Relaxed structures: In0.75Ga0.25As/In0.125Al0.875As0.25Sb0.75 on InAs(110)

Each layer is strained to the substrate's lattice, and an alloy is one quasirandom cell.

Bulk In0.125Al0.875As0.25Sb0.75, strained in its (110) plane (14 Al, 4 As, 2 In and 12 Sb atoms), relaxed in r2SCAN+rVV10:
32
Lattice="8.6069 0 0 0 12.172 0 0 0 8.6014" pbc="T T T"
As 2.091 4.615 0.957
Al 4.202 5.968 1.041
Al 0.08 6.093 0.958
Sb 6.605 10.588 1.048
In 4.314 12.116 1.038
Al 8.592 0.159 1.066
Sb 6.498 4.544 1.059
Sb 2.002 10.61 1.056
In 2.033 3.096 3.144
As 8.541 1.471 3.214
Al 6.6 2.998 3.229
Sb 0.016 7.548 3.215
Sb 4.283 7.573 3.196
Al 2.118 9.136 3.242
Al 6.484 9.106 3.227
Sb 4.374 1.55 3.293
Al 8.604 0.168 5.39
Sb 6.527 4.551 5.392
Al 4.326 6.057 5.389
Sb 2.091 10.683 5.4
Sb 6.508 10.658 5.41
Al 4.298 12.151 5.417
Sb 2.1 4.628 5.478
Al 8.599 6.191 5.494
As 0.019 1.548 7.545
Sb 4.281 1.639 7.464
Al 6.581 2.977 7.525
As 0.009 7.579 7.54
Sb 4.3 7.61 7.541
Al 2.018 9.05 7.512
Al 6.592 9.023 7.529
Al 2.024 3.066 7.612

A superlattice of the two layers (28 Al, 40 As, 8 Ga, 28 In and 24 Sb atoms), relaxed in r2SCAN:
128
Lattice="8.6069 0 0 0 12.172 0 0 0 33.9275" pbc="T T T"
In 0.001 12.149 0.942
As 2.109 4.442 0.962
As 6.49 4.437 0.975
In 4.301 5.926 1.011
In 8.602 6.045 1.022
As 2.11 10.533 1.015
As 6.494 10.544 0.992
In 4.3 12.027 1.104
As 0.002 1.465 3.125
In 6.436 9.004 3.145
In 2.163 2.981 3.161
In 6.439 2.984 3.19
As 4.301 7.425 3.198
As 8.604 7.481 3.244
In 2.166 9.001 3.184
As 4.293 1.378 3.279
As 2.156 4.67 5.206
As 6.45 4.704 5.229
Ga 0.021 6.045 5.249
Ga 4.283 6.057 5.249
As 6.348 10.659 5.197
In 0.017 12.041 5.221
As 2.257 10.575 5.313
Ga 4.289 12.072 5.265
As 4.303 1.396 7.224
In 2.167 2.978 7.242
In 6.44 2.982 7.243
As 4.209 7.541 7.241
As 0.102 7.567 7.215
In 6.444 9.01 7.248
As 0 1.469 7.302
Ga 2.176 9.022 7.258
As 2.151 10.448 9.302
As 2.158 4.46 9.409
As 6.451 4.492 9.39
In 0.019 6.018 9.394
In 4.288 6.004 9.408
As 6.461 10.53 9.396
In 4.288 12.037 9.385
In 0.021 12.054 9.416
In 6.438 2.968 11.548
In 2.168 9.016 11.531
As 0.005 1.428 11.578
As 4.294 1.354 11.586
In 2.166 2.949 11.559
As 4.307 7.468 11.61
As 8.603 7.5 11.598
In 6.438 9.036 11.559
As 2.147 4.678 13.561
As 6.463 4.7 13.57
Ga 0.021 6.04 13.585
Ga 4.284 6.037 13.623
As 6.352 10.668 13.627
Ga 4.279 12.077 13.602
As 2.251 10.575 13.669
In 0.024 12.059 13.728
As 4.283 1.509 15.483
In 6.456 3.013 15.599
As 0.111 7.508 15.589
Ga 2.158 8.986 15.582
In 6.453 8.95 15.629
In 2.151 3.091 15.663
As 4.197 7.493 15.653
As 0.021 1.514 15.822
In 4.295 0.052 17.654
Al 0.112 6.142 17.673
Al 4.192 6.13 17.729
Sb 2.045 10.601 17.719
As 2.145 4.723 17.764
Sb 6.465 4.682 17.838
Sb 6.566 10.662 17.831
Al 0.009 0.15 17.874
In 2.046 3.166 19.906
Sb 0.017 7.632 19.924
Sb 4.287 7.668 19.924
As 8.549 1.538 19.968
Sb 4.374 1.61 19.962
Al 6.595 3.068 19.957
Al 2.127 9.215 19.966
Al 6.479 9.186 19.998
Al 4.3 0.052 22.112
Al 8.604 0.255 22.138
Sb 6.53 4.617 22.126
Al 4.329 6.122 22.097
Sb 2.087 10.767 22.122
Sb 2.097 4.709 22.226
Al 8.596 6.272 22.207
Sb 6.514 10.743 22.166
Sb 4.282 1.708 24.173
Sb 4.3 7.687 24.245
Al 2.019 9.128 24.237
As 0.02 1.63 24.276
Al 2.028 3.14 24.349
Al 6.579 3.052 24.264
As 0.007 7.657 24.26
Al 6.59 9.102 24.273
As 2.091 4.694 26.285
Al 4.197 6.048 26.346
Al 0.08 6.168 26.277
In 4.311 0.021 26.368
Al 8.591 0.234 26.376
Sb 6.492 4.627 26.394
Sb 2 10.68 26.395
Sb 6.604 10.661 26.396
As 8.539 1.569 28.491
In 2.033 3.195 28.484
Sb 0.019 7.604 28.546
Sb 4.276 7.643 28.501
Sb 4.369 1.64 28.629
Al 6.595 3.09 28.571
Al 2.114 9.205 28.59
Al 6.485 9.157 28.562
Al 8.592 0.242 30.619
Al 4.306 0.04 30.737
Al 4.324 6.136 30.695
Sb 6.511 10.731 30.719
Sb 2.085 10.765 30.744
Sb 6.521 4.628 30.759
Sb 2.1 4.705 30.838
Al 8.594 6.283 30.853
As 8.6 1.605 32.723
Sb 4.31 7.741 32.8
Sb 4.304 1.609 32.859
Al 2.036 3.027 32.893
Al 6.565 3.039 32.894
As 8.598 7.738 32.857
Al 2.035 9.169 32.904
Al 6.568 9.177 32.897
